Relaxed structures: amorphous SiO2/HfO2 with an oxide layer of 50% Tc and 50% Zr

Each slab has the added oxide between SiO2 below and HfO2 above. Learned potentials melted, quenched and relaxed it. DFT then relaxed only its middle, for up to 12 steps.

A slab (Hf24O118Si24Tc4Zr4), relaxed in r2SCAN:
174
Lattice="10.5 0 0 0 10.5 0 0 0 31" pbc="T T F"
O 3.506 0.895 5.316
O 6.03 0.002 5.443
O 8.492 1.073 5.544
O 0.724 1.404 5.466
O 3.828 8.836 5.755
Si 4.524 10.298 5.979
Si 2.151 1.126 6.199
Si 9.848 1.529 6.324
O 1.508 7.546 6.317
Si 7.138 0.727 6.389
O 4.62 3.964 6.428
O 7.426 4.479 6.372
O 1.972 4.996 6.525
O 9.909 5.659 6.607
O 9.697 3.078 6.73
Si 2.565 8.672 6.799
O 1.912 10.171 6.921
O 6.497 2.115 6.96
Si 6.124 3.7 7.031
Si 0.924 6.165 6.991
O 2.488 2.455 7.095
Si 3.104 3.962 7.096
Si 8.919 4.444 7.078
O 4.598 0.019 7.617
O 9.974 0.565 7.637
O 7.571 10.186 7.573
O 3.237 8.404 8.274
Si 8.942 10.105 8.455
O 6.092 4.233 8.575
O 3.309 4.565 8.561
O 0.801 6.593 8.56
O 8.658 4.427 8.697
O 9.435 8.549 8.689
Si 4.135 9.627 8.902
O 5.431 8.665 9.305
Si 7.373 3.936 9.569
Si 10.352 7.521 9.55
O 7.346 2.36 9.844
O 8.684 0.172 9.956
Si 3.829 4.833 10.064
O 4.615 6.241 10.23
O 3.797 10.446 10.227
O 9.409 6.478 10.326
Si 5.456 7.599 10.528
O 0.558 8.482 10.653
Si 7.618 1.072 10.771
O 4.572 3.502 10.753
O 6.982 7.283 10.897
O 7.471 4.757 10.953
O 6.292 0.212 11.092
O 2.605 4.698 11.197
Si 8.131 6.218 11.255
Si 4.852 10.118 11.477
O 2.445 2.032 11.837
O 4.856 8.512 11.751
Si 3.337 3.38 11.859
O 8.128 1.6 12.205
Si 0.562 8.92 12.237
O 1.885 9.868 12.314
O 4.252 0.393 12.747
Si 2.645 0.704 12.784
O 8.598 6.343 12.786
O 0.563 7.474 13.023
O 9.898 9.717 13.027
O 3.923 3.56 13.362
Si 9.766 6.861 13.795
Zr 7.949 1.796 14.112
O 2.282 1.124 14.271
O 9.833 1.343 14.729
O 8.487 3.72 14.699
O 10.303 5.631 14.674
O 6.007 2.466 14.831
Si 4.656 3.45 14.769
O 9.15 7.869 14.888
O 7.569 0.101 15.105
O 3.349 9.168 15.107
Hf 9.46 9.766 15.072
O 5.369 4.788 15.332
Si 9.831 4.348 15.482
O 0.682 3.517 15.589
Zr 1.109 1.618 15.743
O 7.509 6.207 15.897
O 3.516 3.116 15.96
Zr 6.987 3.968 16.255
O 0.589 10.097 16.3
Tc 3.635 9.68 16.669
O 5.352 9.992 16.837
O 2.876 0.704 16.975
O 9.117 4.462 16.96
O 7.865 2.233 17.082
O 8.797 9.788 17.238
Hf 7.192 0.392 17.349
O 3.538 5.408 17.417
Tc 7.521 6.605 17.566
O 0.241 1.829 17.701
O 5.386 2.917 17.653
Tc 3.75 3.787 17.741
O 2.937 8.492 17.732
O 9.095 7.232 17.91
O 6.281 7.775 17.858
O 6.737 5.052 17.993
Hf 10.432 10.394 18.276
O 2.372 3.156 18.54
Zr 9.425 3.103 18.67
O 6.495 0.809 19.147
O 10.26 4.747 19.327
O 0.5 8.667 19.296
O 1.732 0.475 19.502
O 9.069 0.87 19.5
O 4.536 4.181 19.491
O 7.615 6.502 19.712
O 7.649 8.98 19.712
O 4.406 9.302 19.699
O 7.708 3.473 19.802
Hf 5.896 2.585 19.927
O 4.099 6.791 19.901
Hf 2.513 8.157 19.931
O 3.949 1.713 20.111
Hf 5.9 7.822 20.116
Hf 9.315 7.823 20.149
O 0.518 2.6 20.386
Tc 2.1 1.899 20.463
O 1.708 6.529 20.75
Hf 7.753 0.005 20.995
Hf 0.559 4.934 21.152
Hf 7.762 5.058 21.24
Hf 4.264 5.242 21.216
Hf 4.407 10.487 21.306
O 9.473 6.343 21.435
O 6.114 1.237 21.504
O 2.504 3.876 21.473
O 5.97 6.378 21.538
O 5.867 3.895 21.626
O 2.739 9.123 21.628
O 9.258 9.194 21.612
O 6.009 9.18 21.678
O 9.36 3.859 21.785
O 2.314 1.199 21.98
O 0.71 5.062 23.342
O 4.195 5.063 23.342
O 7.7 5.062 23.338
O 0.709 10.313 23.346
O 4.204 10.311 23.35
O 7.707 10.312 23.351
O 0.709 2.536 23.544
O 4.207 2.535 23.542
O 7.711 2.537 23.54
O 0.703 7.787 23.537
O 4.203 7.787 23.543
O 7.704 7.786 23.534
Hf 2.458 3.653 23.83
Hf 5.957 3.652 23.824
Hf 9.46 3.651 23.826
Hf 2.453 8.904 23.83
Hf 5.955 8.904 23.834
Hf 9.455 8.904 23.83
Hf 0.709 1.065 24.934
Hf 4.208 1.067 24.933
Hf 7.71 1.069 24.933
Hf 0.703 6.318 24.927
Hf 4.2 6.314 24.927
Hf 7.702 6.316 24.922
O 2.454 5.024 25.304
O 5.95 5.023 25.293
O 9.454 5.026 25.294
O 2.456 10.273 25.305
O 5.957 10.274 25.306
O 9.462 10.273 25.303
O 2.46 2.216 25.36
O 5.961 2.216 25.353
O 9.458 2.216 25.36
O 2.449 7.466 25.357
O 5.955 7.463 25.355
O 9.45 7.466 25.354

A slab (Hf24O118Si24Tc4Zr4), relaxed in r2SCAN:
174
Lattice="10.5 0 0 0 10.5 0 0 0 31" pbc="T T F"
O 4.682 3.587 5.366
O 5.248 6.187 5.443
O 3.889 1.062 5.45
O 7.399 4.626 5.478
O 4.439 8.883 5.54
O 2.062 2.992 5.803
O 0.279 1.008 5.883
Si 5.783 4.693 5.861
Si 3.622 2.554 6.089
O 9.86 3.636 6.054
O 8.658 9.953 6.139
O 9.553 6.292 6.212
Si 5.192 7.603 6.238
Si 4.602 10.347 6.247
O 6.201 0.14 6.415
Si 0.587 2.57 6.375
Si 8.778 4.847 6.378
O 6.732 8.081 6.515
O 0.325 8.695 6.649
Si 10.162 10.208 6.68
Si 7.301 9.563 6.918
Si 10.303 7.266 7.303
O 5.727 4.439 7.454
O 4.367 7.405 7.608
O 3.867 2.398 7.709
O 4.069 10.345 7.793
O 8.222 4.952 7.925
O 1.017 6.368 7.919
O 0.714 2.523 7.99
O 10.142 0.188 8.234
O 9.318 7.638 8.548
O 7.586 9.566 8.52
Si 6.739 4.906 8.611
Si 4.22 1.172 8.735
Si 10.347 1.604 9.001
Si 4.479 6.776 9.082
O 5.981 6.164 9.249
O 8.862 2.201 9.291
O 3.214 5.781 9.312
O 5.642 1.099 9.484
Si 1.625 6.155 9.454
Si 8.505 8.627 9.535
O 3.133 1.593 9.848
O 6.763 3.768 9.752
O 0.776 4.998 10.238
O 4.543 7.961 10.162
O 0.573 1.505 10.41
Si 7.966 2.941 10.42
O 1.655 7.522 10.362
O 9.449 9.571 10.477
O 7.822 7.635 10.655
O 2.675 9.954 10.877
Si 5.899 0.906 11.082
O 8.89 4.075 11.138
Si 3.114 0.958 11.323
O 7.242 1.786 11.373
O 5.846 9.811 11.414
Si 2.12 8.573 11.512
Si 10.393 4.582 11.566
Si 4.943 8.446 11.643
O 4.577 1.342 11.936
Si 0.56 1.714 12.008
Si 9.81 9.601 12.062
Si 7.625 7.592 12.291
O 0.378 3.253 12.386
O 3.477 8.244 12.414
O 0.753 8.87 12.362
O 2.083 1.417 12.458
O 6.01 7.625 12.528
O 9.959 0.651 12.556
O 0.025 5.762 12.625
O 8.59 8.843 12.814
O 8.051 6.386 13.265
O 6.653 10.249 14.247
Zr 9.681 6.265 14.403
O 1.089 0.312 14.631
O 1.44 6.028 15.033
O 3.032 3.778 15.213
O 9.66 7.976 15.43
O 6.102 7.877 15.658
Tc 6.377 9.589 15.749
O 9.338 5.075 15.945
Tc 2.352 5.026 16.091
O 2.303 8.759 16.1
Tc 1.443 10.214 16.139
O 4.969 10.341 16.427
O 5.837 4.626 16.642
O 3.628 5.934 16.84
O 7.741 9.79 16.793
O 7.076 2.078 16.868
O 2.529 0.789 16.994
O 1.229 4.355 17.239
O 0.036 10.091 17.174
Hf 9.366 8.352 17.325
Zr 5.784 6.562 17.485
Tc 6.31 3.286 17.725
O 4.672 2.549 17.889
Zr 9.689 5.041 17.924
O 0.218 6.961 17.905
O 7.743 7.172 17.875
O 4.604 8.085 18.021
O 7.768 4.256 18.264
Zr 3.814 10.022 18.261
O 10.177 3.693 19.349
O 5.188 0.308 19.398
O 5.751 5.961 19.438
O 9.443 8.678 19.476
O 2.635 8.776 19.499
O 2.59 0.823 19.634
O 9.9 0.915 19.645
O 6.079 3.162 19.667
O 2.591 3.368 19.753
O 2.506 6.228 19.818
O 9.458 6.086 19.854
Hf 4.255 2.236 20.046
Hf 0.766 7.356 19.978
O 6.072 8.439 20.031
Hf 0.862 2.177 20.061
Hf 7.816 7.48 20.139
Hf 4.232 7.446 20.163
Hf 9.494 10.218 21.147
Hf 6.178 4.643 21.248
Hf 9.577 4.61 21.299
Hf 2.563 4.768 21.27
O 0.768 8.898 21.288
Hf 2.493 10.029 21.291
Hf 6.098 10.064 21.295
O 4.371 3.659 21.499
O 7.88 3.684 21.479
O 7.941 8.884 21.522
O 7.696 0.813 21.643
O 0.807 3.552 21.606
O 4.173 8.895 21.567
O 0.872 0.919 21.73
O 4.32 0.959 21.7
O 0.764 6.147 21.667
O 4.302 6.145 21.711
O 7.602 6.199 21.671
O 2.529 5.016 23.369
O 6.028 5.016 23.368
O 9.523 5.018 23.371
O 2.539 10.266 23.365
O 6.04 10.266 23.37
O 9.534 10.268 23.366
O 2.531 2.296 23.559
O 6.033 2.294 23.566
O 9.532 2.298 23.562
O 2.533 7.545 23.563
O 6.035 7.545 23.565
O 9.534 7.546 23.564
Hf 0.782 1.183 23.845
Hf 4.282 1.182 23.849
Hf 4.283 6.432 23.85
Hf 7.783 1.181 23.852
Hf 0.782 6.432 23.852
Hf 7.782 6.431 23.853
Hf 2.529 3.767 24.952
Hf 6.029 3.769 24.954
Hf 9.529 3.768 24.956
Hf 2.536 9.02 24.951
Hf 6.037 9.019 24.955
Hf 9.536 9.019 24.953
O 0.774 5.063 25.325
O 4.278 5.066 25.326
O 7.772 5.064 25.329
O 0.785 10.315 25.318
O 4.287 10.318 25.326
O 7.788 10.315 25.328
O 0.781 2.62 25.376
O 4.277 2.624 25.375
O 7.781 2.621 25.38
O 0.786 7.873 25.379
O 4.284 7.875 25.375
O 7.787 7.871 25.38

A slab (Hf24O118Si24Tc4Zr4), relaxed in r2SCAN:
174
Lattice="10.5 0 0 0 10.5 0 0 0 31" pbc="T T F"
O 6.951 3.549 5.306
O 6.337 0.711 5.376
O 8.089 6.135 5.632
O 4.456 2.57 5.677
O 9.718 8.455 5.689
Si 6.037 2.273 5.818
O 1.895 8.942 5.84
O 7.079 8.586 5.858
O 0.237 0.528 5.983
Si 8.378 7.651 6.224
O 2.039 2.406 6.314
Si 7.242 4.876 6.279
Si 0.393 9.435 6.282
O 4.548 9.423 6.348
Si 6.135 9.835 6.298
O 3.613 6.975 6.368
O 5.799 5.492 6.672
Si 3.227 8.515 6.696
O 9.952 2.892 6.804
Si 0.662 1.818 6.889
Si 3.451 2.865 6.933
O 3.433 4.455 7.215
Si 4.321 5.8 7.238
O 6.229 2.314 7.415
O 8.01 4.345 7.623
O 8.595 7.397 7.812
O 6.647 10.227 7.795
O 0.296 9.447 7.895
Si 8.977 3.139 8.087
O 2.76 8.645 8.27
Si 6.831 1.205 8.416
O 3.767 2.085 8.35
O 0.946 1.65 8.5
O 8.358 1.677 8.518
O 4.397 6.359 8.735
Si 1.286 8.733 8.957
O 0.512 7.299 9.134
Si 9.356 7.445 9.223
O 9.664 3.71 9.482
O 6.035 1.6 9.737
Si 4.572 2.266 9.747
Si 0.643 0.873 9.932
O 8.782 6.159 9.946
O 4.686 3.867 9.953
O 9.064 8.711 10.144
O 1.341 9.88 10.068
Si 4.534 5.467 10.154
O 9.636 0.691 10.473
Si 9.408 4.853 10.612
O 3.893 1.361 10.883
O 3.09 5.619 10.916
O 5.852 5.901 11.025
Si 8.648 10.016 11.002
O 1.385 1.697 11.103
O 7.124 10.27 11.134
O 0.355 5.339 11.265
O 8.189 4.502 11.646
Si 1.794 5.867 11.83
Si 2.671 1.097 11.878
Si 6.85 5.292 12.195
O 1.908 7.432 12.267
O 2.493 10.067 12.386
O 9.212 9.713 12.615
O 10.202 3.004 12.815
O 4.448 8.407 12.838
O 5.903 4.267 13.022
Si 2.811 8.604 13.002
O 2.914 2.018 13.167
O 1.872 4.903 13.214
O 7.332 6.332 13.343
O 6.954 8.872 13.867
Tc 0.582 3.833 13.958
Si 5.369 8.973 14.055
Tc 8.853 9.819 14.362
Si 5.683 3.907 14.579
O 2.555 8.566 14.582
O 4.706 10.317 14.71
O 7.84 0.537 14.839
Zr 3.989 1.9 14.783
O 5.967 2.325 14.76
O 10.008 4.85 14.758
O 10.348 0.006 14.954
O 4.105 3.91 15.004
O 1.127 2.659 15.091
Zr 7.131 7.056 15.185
O 8.876 8.281 15.301
O 5.245 7.953 15.404
O 6.537 4.887 15.593
O 2.846 0.908 16.114
Zr 3.466 9.356 16.235
Zr 0.914 0.84 16.724
O 1.389 9.355 16.685
O 7.436 6.595 17.204
O 9.469 1.325 17.546
O 0.903 2.982 17.479
O 3.012 7.551 17.55
Hf 6.676 4.581 17.668
O 6.785 0.066 17.803
O 4.813 5.597 17.815
O 5.678 2.93 17.991
O 8.659 3.881 17.957
Hf 0.728 7.99 17.994
O 10.114 6.416 18.126
O 3.925 10.18 18.103
O 9.449 8.867 18.211
Tc 9.999 2.92 18.516
O 1.278 0.661 18.654
Hf 5.451 1.048 18.776
Tc 3.718 6.491 18.793
Hf 8.39 7.107 18.975
Hf 8.426 10.46 18.991
O 2.228 5.612 19.115
O 7.024 5.454 19.548
O 0.392 4.074 19.644
O 1.518 8.607 19.688
O 7.279 8.726 19.722
O 3.361 1.978 19.829
O 7.125 1.437 19.91
O 9.579 1.93 19.934
O 4.456 7.513 19.94
Hf 2.67 10.494 19.922
Hf 2.597 3.738 20.16
O 4.257 4.89 20.389
O 4.706 10.221 20.489
O 9.448 6.864 20.745
O 9.413 10.011 20.757
Hf 5.993 5.212 21.315
Hf 6.069 9.041 21.312
Hf 0.307 8.744 21.41
Hf 8.163 1.998 21.543
Hf 10.476 5.249 21.489
O 9.245 3.708 21.712
O 1.683 10.252 21.706
O 1.705 3.88 21.823
O 6.73 3.45 21.855
O 1.244 6.934 21.925
O 6.518 7.052 21.87
O 7.079 0.067 21.993
O 0.21 1.798 23.528
O 5.458 1.798 23.535
O 0.21 5.299 23.529
O 5.459 5.298 23.535
O 0.21 8.797 23.53
O 5.46 8.797 23.535
O 2.737 1.793 23.73
O 7.985 1.793 23.73
O 2.737 5.293 23.729
O 7.986 5.294 23.73
O 2.738 8.793 23.727
O 7.988 8.793 23.731
Hf 1.625 0.043 24.014
Hf 6.874 0.042 24.019
Hf 1.625 3.543 24.013
Hf 6.873 3.544 24.019
Hf 1.625 7.043 24.013
Hf 6.874 7.043 24.019
Hf 4.21 1.792 25.12
Hf 9.462 1.793 25.114
Hf 4.209 5.293 25.119
Hf 9.461 5.293 25.115
Hf 4.21 8.792 25.118
Hf 9.462 8.791 25.117
O 0.257 0.047 25.487
O 3.065 0.043 25.541
O 5.505 0.045 25.491
O 8.317 0.043 25.542
O 0.257 3.545 25.485
O 3.064 3.544 25.541
O 5.506 3.545 25.493
O 8.317 3.544 25.541
O 0.258 7.046 25.487
O 3.064 7.043 25.54
O 5.505 7.046 25.493
O 8.316 7.042 25.544

A slab (Hf24O118Si24Tc4Zr4), relaxed in r2SCAN:
174
Lattice="10.5 0 0 0 10.5 0 0 0 31" pbc="T T F"
O 7.549 8.555 5.315
O 9.002 6.321 5.496
O 10.416 8.448 5.452
O 5.518 10.246 5.659
O 6.22 2.295 5.846
Si 8.935 7.883 5.856
O 3.552 1.296 5.956
O 8.865 1.651 6.04
O 2.024 6.709 6.109
O 2.268 9.375 6.068
O 0.997 1.225 6.185
Si 5.123 1.172 6.337
O 8.237 4.099 6.306
O 0.493 4.634 6.255
Si 1.264 8.144 6.355
Si 6.49 9.203 6.394
Si 9.44 5.14 6.524
Si 2.34 0.419 6.59
Si 7.66 2.62 6.558
Si 10.136 1.412 7.01
Si 1.809 5.321 6.975
O 5.609 8.139 7.249
O 3.163 4.462 7.277
O 7.305 10.165 7.442
O 8.773 8.165 7.464
O 9.89 0.076 7.888
O 0.75 8.021 7.904
O 5.156 1.197 7.974
O 10.246 2.674 8.038
O 9.471 5.821 8.002
O 2.434 0.303 8.2
O 7.465 2.416 8.163
Si 8.641 9.618 8.166
O 1.423 5.681 8.528
O 5.323 3.706 8.675
Si 4.047 4.688 8.669
O 4.529 6.225 8.681
Si 0.167 6.698 8.701
Si 5.025 7.752 8.725
Si 6.013 2.256 8.871
O 3.753 8.69 9.142
Si 10.362 2.773 9.628
Si 2.879 10.009 9.59
O 8.41 9.432 9.738
O 6.223 7.863 9.781
O 1.425 2.617 10.052
O 3.32 4.444 10.068
O 9.84 4.187 10.244
O 10.304 7.141 10.172
O 3.815 0.577 10.406
O 9.53 1.623 10.4
O 6.338 1.799 10.378
Si 7.284 8.691 10.643
O 1.726 9.597 10.73
Si 2.346 3.585 10.98
O 6.497 9.823 11.453
Si 9.647 7.302 11.627
O 8.076 7.669 11.592
Si 6.559 0.91 11.724
Si 10.267 4.441 11.807
O 1.384 4.573 11.818
Si 3.767 1.159 11.92
Si 9.501 1.587 12.028
O 3.209 2.662 11.969
O 9.664 5.832 12.331
Si 1.244 9.811 12.347
O 10.44 8.496 12.392
O 0.141 0.542 12.495
O 7.971 1.229 12.452
O 5.235 1.192 12.622
O 9.814 3.093 12.607
O 2.811 0.159 12.771
O 1.468 9.273 13.967
O 1.886 4.571 14.431
O 0.165 6.727 14.583
O 8.085 8.675 14.623
Zr 10.019 8.791 14.739
O 4.758 9.084 14.905
O 2.436 1.764 14.978
Zr 3.159 10.169 14.975
O 9.828 0.312 15.317
Tc 1.429 5.853 15.403
O 6.125 6.493 15.539
O 7.269 0.694 15.586
O 2.73 6.881 15.685
Zr 6.471 8.573 15.81
O 6.74 3.91 15.928
O 4.333 1.077 16.254
Tc 8.672 1.07 16.488
O 9.247 2.712 16.547
O 3.517 3.848 16.451
Tc 2.828 2.336 16.592
Tc 6.826 5.376 16.744
O 10.167 8.291 16.684
O 2.137 9.95 16.683
O 0.746 5.253 16.903
O 1.209 2.547 17.206
O 8.582 5.195 17.351
O 7.468 7.494 17.412
O 6.04 9.628 17.488
O 9.349 10.482 17.73
Hf 5.437 1.069 18.022
O 7.418 1.473 17.973
O 5.771 5.217 18.01
Hf 0.733 9.551 17.988
Hf 9.368 6.977 18.219
Hf 10.22 3.835 18.271
O 3.382 1.791 18.355
O 0.655 7.89 19.009
O 10.309 5.523 19.332
Zr 6.782 8.607 19.349
O 5.778 2.642 19.473
O 5.436 7.263 19.522
O 0.583 0.232 19.605
O 8.876 3.196 19.637
O 5.842 0.061 19.723
O 0.983 3.113 19.673
O 8.489 7.614 19.791
Hf 2.229 1.442 20.135
Hf 7.513 1.59 20.199
O 3.131 10.166 20.262
O 8.285 10.188 20.272
O 3.81 4.838 20.581
Hf 0.881 6.906 20.874
O 2.739 7.211 20.985
Hf 4.969 3.473 21.221
Hf 4.63 6.612 21.208
Hf 10.214 3.303 21.311
Hf 9.964 10.417 21.34
O 3.632 1.902 21.415
Hf 4.707 10.463 21.394
O 8.9 1.731 21.656
O 5.706 8.673 21.679
O 0.877 1.596 21.772
O 6.168 1.57 21.805
O 0.645 5.071 21.801
O 6.028 5.118 21.83
O 0.447 8.679 21.751
O 10.031 3.387 23.447
O 10.032 6.879 23.447
O 10.035 10.379 23.447
O 4.779 3.384 23.457
O 4.78 6.88 23.457
O 4.784 10.38 23.455
O 2.059 3.375 23.649
O 2.062 10.376 23.646
O 7.309 10.378 23.648
O 7.306 3.379 23.652
O 2.059 6.875 23.651
O 7.308 6.878 23.653
Hf 0.949 1.625 23.931
Hf 6.196 1.628 23.941
Hf 0.946 5.126 23.934
Hf 6.194 5.129 23.942
Hf 0.949 8.624 23.932
Hf 6.197 8.629 23.941
Hf 3.53 3.374 25.041
Hf 8.784 3.378 25.035
Hf 3.531 6.874 25.041
Hf 8.785 6.877 25.036
Hf 3.531 10.374 25.039
Hf 8.785 10.377 25.033
O 4.827 1.628 25.413
O 10.079 1.63 25.401
O 4.825 5.129 25.416
O 10.078 5.131 25.408
O 4.827 8.627 25.412
O 10.079 8.627 25.403
O 2.385 1.623 25.462
O 7.64 1.627 25.462
O 2.384 5.123 25.464
O 7.637 5.128 25.465
O 2.385 8.626 25.463
O 7.639 8.63 25.463

A slab (Hf24O118Si24Tc4Zr4), relaxed in r2SCAN:
174
Lattice="10.5 0 0 0 10.5 0 0 0 31" pbc="T T F"
O 5.884 4.93 5.343
O 6.747 2.186 5.429
O 7.482 9.965 5.495
O 4.007 6.961 5.627
O 6.456 7.503 5.641
O 4.28 2.982 5.792
O 2.08 8.963 5.835
O 2.395 1.121 5.911
Si 5.82 3.424 5.999
O 1.711 3.65 5.995
O 1.597 6.34 5.965
Si 5.43 6.338 6.07
Si 7.099 0.85 6.295
Si 2.645 7.499 6.317
Si 7.484 8.54 6.307
Si 2.865 2.581 6.432
O 9.919 5.189 6.414
O 8.898 7.745 6.354
Si 1.023 4.974 6.606
Si 1.762 10.338 6.666
O 0.201 0.15 6.995
O 5.765 0.5 7.195
Si 9.241 6.435 7.244
O 8.332 1.097 7.315
O 6.34 3.605 7.54
O 5.428 6.012 7.686
O 7.943 5.783 7.935
O 2.886 7.628 7.922
O 7.07 8.876 7.855
O 3.097 2.569 8.031
Si 9.657 0.679 8.126
O 2.472 10.2 8.109
O 1.308 4.886 8.208
Si 6.574 5.019 8.322
O 10.321 6.966 8.365
Si 6.027 9.979 8.446
Si 3.154 8.936 8.843
O 10.076 2.051 8.92
O 4.735 9.194 8.973
Si 0.413 5.687 9.348
O 9.559 10.164 9.382
O 6.649 0.375 9.639
Si 3.159 2.515 9.634
O 6.66 4.817 9.899
O 10.177 4.378 10.108
Si 0.151 2.77 10.21
O 4.149 3.682 10.193
O 1.738 2.908 10.263
O 2.465 8.742 10.27
O 3.639 1.12 10.36
O 0.911 6.632 10.567
Si 9.745 0.016 10.982
O 7.49 2.564 11.021
Si 7.011 0.988 11.098
Si 1.294 8.1 11.16
O 10.345 1.531 11.286
Si 7.061 4.124 11.307
O 0.165 9.238 11.489
O 8.256 0.075 11.646
Si 4.213 3.92 11.807
O 5.692 0.866 12.024
Si 4.067 1.048 11.966
O 8.097 5.083 12.102
O 5.74 4.114 12.24
O 3.386 5.264 12.163
O 3.674 2.555 12.52
O 2.041 7.65 12.547
O 3.38 10.378 12.823
Si 2.683 6.283 13.183
Si 7.968 5.882 13.542
O 6.505 6.569 13.754
O 9.066 7.03 13.786
O 1.498 5.377 13.886
O 3.639 6.986 14.261
O 1.023 2.544 14.425
Hf 2.909 9.191 14.37
O 8.274 1.963 14.62
O 8.117 4.696 14.658
O 1.035 8.886 14.717
Tc 1.741 3.931 15.017
O 3.379 3.707 15.251
Zr 9.801 8.189 15.316
Zr 5.561 7.169 15.381
Tc 7.88 3.178 15.725
O 4.436 8.795 15.677
O 2.938 0.211 15.757
O 6.23 3.272 16.008
O 7.249 8.08 16.271
O 1.025 4.387 16.481
O 9.451 9.819 16.482
O 10.432 6.925 16.578
O 5.638 0.26 16.76
O 9.068 3.77 16.882
O 5.982 6.09 16.981
O 7.927 1.728 17.22
Tc 4.027 10.274 17.198
O 0.485 1.909 17.622
Zr 0.472 0.051 17.729
Zr 7.668 10.348 17.741
O 2.166 9.292 17.784
Tc 7.335 6.981 17.964
Hf 0.58 5.839 18.112
O 8.507 5.797 18.108
O 3.53 1.105 18.224
O 2.518 5.712 18.25
O 4.467 9.027 18.343
O 8.293 8.358 18.457
Hf 9.209 2.571 18.731
O 9.323 0.372 18.973
O 10.418 4.26 19.165
O 6.619 0.001 19.374
O 6.346 6.968 19.381
O 7.544 3.352 19.559
O 0.864 7.289 19.553
O 1.356 0.096 19.752
Hf 2.616 8.804 19.833
O 2.245 3.483 20.067
Hf 3.068 5.346 20.108
Hf 2.945 1.616 20.256
O 4.893 4.906 20.513
O 3.779 7.286 20.579
O 3.854 10.2 20.652
O 4.781 2.109 20.761
O 9.861 2.143 20.767
Hf 6.346 3.517 21.06
Hf 5.827 0.181 21.151
Hf 0.38 3.888 21.199
Hf 0.018 0.224 21.276
Hf 5.678 6.913 21.324
O 9.481 9.017 21.323
O 9.73 5.482 21.392
Hf 10.487 7.323 21.405
O 1.804 5.431 21.712
O 1.586 8.791 21.67
O 6.456 8.755 21.667
O 1.687 1.649 21.812
O 7.048 1.712 21.806
O 6.937 5.396 21.8
O 0.467 0.092 23.391
O 5.718 0.089 23.393
O 0.463 3.579 23.401
O 5.714 3.579 23.395
O 0.466 7.078 23.391
O 5.716 7.079 23.389
O 2.992 0.082 23.582
O 8.242 0.085 23.589
O 2.988 3.578 23.595
O 8.239 3.582 23.598
O 2.988 7.076 23.58
O 8.239 7.084 23.586
Hf 1.872 1.829 23.881
Hf 7.124 1.833 23.883
Hf 1.871 5.326 23.88
Hf 7.124 5.332 23.878
Hf 1.876 8.83 23.868
Hf 7.126 8.834 23.877
Hf 4.458 0.079 24.973
Hf 9.711 0.083 24.976
Hf 4.459 3.577 24.978
Hf 9.707 3.581 24.985
Hf 4.456 7.077 24.968
Hf 9.708 7.082 24.973
O 5.747 5.331 25.345
O 0.499 8.834 25.335
O 5.747 8.83 25.34
O 0.5 1.829 25.355
O 3.308 1.825 25.407
O 5.748 1.831 25.352
O 8.56 1.832 25.412
O 0.498 5.334 25.352
O 3.309 5.332 25.404
O 8.558 5.337 25.406
O 3.309 8.827 25.393
O 8.56 8.833 25.404
